Relaxed crystal structures

HfTiW2C4 (P63mc), relaxed in r2SCAN:
{"group": "P6_3mc", "cell": {"a": 3.053, "c": 21.269}, "sites": [["C", "2a", 0, 0, 0], ["Ti", "2b", "1/3", "2/3", 0.5592], ["C", "2b", "1/3", "2/3", 0.1184], ["W", "2a", 0, 0, 0.1776], ["C", "2b", "1/3", "2/3", 0.2436], ["W", "2a", 0, 0, 0.3092], ["C", "2b", "1/3", "2/3", 0.3686], ["Hf", "2b", "1/3", "2/3", 0.9347]]}

ScTi2W4C7 (R-3m), relaxed in r2SCAN:
{"group": "R-3m", "cell": {"a": 3.008, "c": 55.984}, "sites": [["Sc", "3a", 0, 0, 0], ["C", "6c", 0, 0, 0.3074], ["W", "6c", 0, 0, 0.3814], ["C", "6c", 0, 0, 0.2596], ["W", "6c", 0, 0, 0.4318], ["C", "6c", 0, 0, 0.212], ["Ti", "6c", 0, 0, 0.144], ["C", "3b", 0, 0, 0.5]]}
